Relaxed structures: Fm-3m KCl(100) on Fm-3m CsH(100)

1 cell of KCl(100) on 1 of CsH(100), with [01-1] along [011]; the film is strained by +1.2% and +1.2% in the plane and +0.0% along its normal. The learned potential PET-MAD placed the film on the substrate, for up to three pairs of terminations. DFT then relaxed up to 6 Å on each side of the interface, with the rest of the substrate held and the rest of the film rigid, and the same atoms of each slab alone.

The interface (6 Cl, 6 Cs, 6 H and 6 K atoms), relaxed in r2SCAN+rVV10:
24
Lattice="4.4652 0 0 0 4.4652 0 0 0 48" pbc="T T F"
Cs 2.232 2.231 6.699
H 4.46 4.459 6.764
H 2.224 2.231 9.84
Cs 0.012 0.009 9.853
H 0 0 13.019
Cs 2.233 2.233 13.019
Cs 0 0 16.176
H 2.233 2.233 16.176
H 0.031 0.054 19.308
Cs 2.263 2.287 19.341
Cs 0.036 0.095 22.417
H 2.268 2.33 22.637
K 2.263 2.34 25.638
Cl 0.03 0.108 25.768
K 0.03 0.107 28.836
Cl 2.263 2.339 28.814
Cl 0.041 0.11 31.941
K 2.274 2.343 31.941
K 0.041 0.11 35.06
Cl 2.274 2.343 35.06
Cl 0.036 0.109 38.18
K 2.285 2.351 38.182
K 0.042 0.11 41.278
Cl 2.273 2.34 41.295

The strained slab of Fm-3m KCl(100) alone (6 Cl and 6 K atoms), relaxed in r2SCAN+rVV10:
12
Lattice="4.4652 0 0 0 4.4652 0 0 0 28.8" pbc="T T F"
Cl 0.055 0.11 6.608
K 2.291 2.339 6.64
K 0.057 0.1 9.722
Cl 2.286 2.335 9.723
Cl 0.05 0.114 12.838
K 2.283 2.346 12.838
K 0.05 0.114 15.957
Cl 2.283 2.346 15.957
Cl 0.045 0.112 19.077
K 2.294 2.354 19.079
K 0.051 0.114 22.174
Cl 2.282 2.344 22.192
